Relaxed surfaces of Ba2La2Se5 (Cmcm)

Miller indices refer to the conventional cell with roughly a = 4.4 Å, b = 14.9 Å, c = 18.6 Å. A slab's termination, or an adsorbate's site, needn't be the most stable one. Unless it was free, the lattice is the bulk crystal's, which may come from another functional.

A (130) slab (16 Ba, 16 La and 40 Se atoms), relaxed in r2SCAN+rVV10:
72
Lattice="9.9648 0 0 0 18.3904 0 0 0 28.8574" pbc="T T F"
Se 1.862 4.598 7.899
Ba 8.612 4.598 8.32
Se 5.862 2.734 8.695
Se 5.862 6.461 8.695
La 3.03 2.148 9.008
La 3.03 7.047 9.008
Se 0.237 0.878 9.355
Se 0.237 8.318 9.355
Ba 7.056 9.206 9.395
Ba 7.056 18.38 9.395
Se 3.873 10.012 9.603
Se 3.873 17.573 9.603
La 1.185 11.103 10.254
La 1.185 16.483 10.254
Se 8.294 11.88 10.555
Se 8.294 15.705 10.555
Se 2.352 13.793 10.794
Ba 5.62 13.793 11.002
Ba 5.784 4.598 11.398
Se 9.01 4.598 11.387
Se 2.957 2.778 11.862
Se 2.957 6.417 11.862
La 0.107 2.009 12.169
La 0.107 7.186 12.169
Se 7.304 0.872 12.582
Se 7.304 8.323 12.582
Ba 4.209 0.01 12.713
Ba 4.209 9.186 12.713
Se 1.101 10.135 13.003
Se 1.101 17.45 13.003
La 8.221 11.214 13.431
La 8.221 16.371 13.431
Se 5.349 11.94 13.761
Se 5.349 15.646 13.761
Ba 2.552 13.793 14.122
Se 9.322 13.793 14.254
Se 6.08 4.598 14.604
Ba 2.885 4.598 14.735
Se 0.088 2.745 15.097
Se 0.088 6.451 15.097
La 7.181 2.019 15.427
La 7.181 7.176 15.427
Se 4.337 0.94 15.854
Se 4.337 8.255 15.854
Ba 1.228 9.205 16.144
Ba 1.228 18.381 16.144
Se 8.098 10.067 16.275
Se 8.098 17.519 16.275
La 5.33 11.204 16.689
La 5.33 16.382 16.689
Se 2.48 11.974 16.995
Se 2.48 15.612 16.995
Se 6.391 13.793 17.47
Ba 9.618 13.793 17.46
Ba 9.781 4.598 17.856
Se 3.085 4.598 18.064
Se 7.108 2.685 18.303
Se 7.108 6.51 18.303
La 4.252 1.907 18.604
La 4.252 7.288 18.604
Se 1.564 0.817 19.254
Se 1.564 8.378 19.254
Ba 8.346 0.011 19.462
Ba 8.346 9.185 19.462
Se 5.2 10.073 19.503
Se 5.2 17.513 19.503
La 2.407 11.343 19.849
La 2.407 16.242 19.849
Se 9.54 11.929 20.162
Se 9.54 15.656 20.162
Ba 6.79 13.793 20.537
Se 3.575 13.793 20.958

A (131) slab (16 Ba, 16 La and 40 Se atoms), relaxed in r2SCAN+rVV10 with the first 26 atoms held:
72
Lattice="9.9648 0 0 2.8985 18.6832 0 0 0 29.402" pbc="T T F"
La 11.12 15.399 12.169
Se 8.241 14.64 12.428
La 10.079 5.994 12.522
Ba 5.437 12.733 12.549
Se 2.227 12.716 12.645
Se 7.292 7.045 13.188
Ba 4.168 7.889 13.516
Se 11.008 8.734 13.843
Se 6.109 3.063 14.386
Ba 2.898 3.045 14.482
La 8.222 9.784 14.51
Se 10.06 1.138 14.604
La 7.18 0.379 14.863
Se 5.342 10.406 15.016
Ba 4.168 16.94 15.137
Se 7.292 17.846 15.123
Se 11.008 16.035 15.151
Se 10.06 4.791 15.258
La 8.222 14.818 15.412
Se 5.342 14.059 15.671
La 7.18 5.413 15.765
Ba 2.539 12.152 15.792
Se 9.293 12.135 15.888
Se 4.394 6.464 16.431
Ba 1.269 7.308 16.759
Se 8.109 8.153 17.086
Se 1.914 4.161 7.928
Se 5.901 2.2 8.289
Ba 8.65 4.199 8.271
La 3.073 1.55 8.511
Se 0.319 0.225 8.642
Ba 10.046 18.079 8.556
Se 6.904 17.087 8.684
Se 5.881 5.936 8.947
La 4.124 15.939 9.088
Se 11.169 15.132 9.204
La 3.043 6.452 9.405
Se 5.177 13.336 9.372
Ba 8.166 13.883 9.368
Se 10.2 7.623 9.954
Ba 7.035 8.512 10.204
Se 3.871 9.185 10.596
Ba 5.795 3.617 11.25
Se 9.016 3.588 11.272
Se 2.975 1.722 11.415
La 11.199 10.238 11.351
La 10.077 0.897 11.593
Se 8.334 11.017 11.689
Se 10.212 18.385 11.832
Se 3.982 16.565 11.945
Ba 7.109 17.553 11.878
Se 2.977 5.321 12.093
Ba 9.83 2.48 17.673
Se 7.118 0.545 17.794
Se 3.117 2.443 17.795
La 5.413 9.315 17.813
La 7.159 18.379 17.976
Se 2.486 9.839 18.198
Se 8.089 15.506 18.391
Ba 11.242 16.357 18.43
Se 4.435 17.258 18.376
Se 7.23 4.371 18.532
La 5.267 14.248 18.56
Se 2.462 13.528 18.77
La 4.341 4.919 18.862
Ba 9.591 11.673 19.063
Se 6.352 11.63 19.22
Se 1.53 5.863 19.655
Ba 8.348 6.945 20.135
Se 5.191 7.453 20.279
La 2.421 8.433 20.681
Se 9.872 9.419 21.366
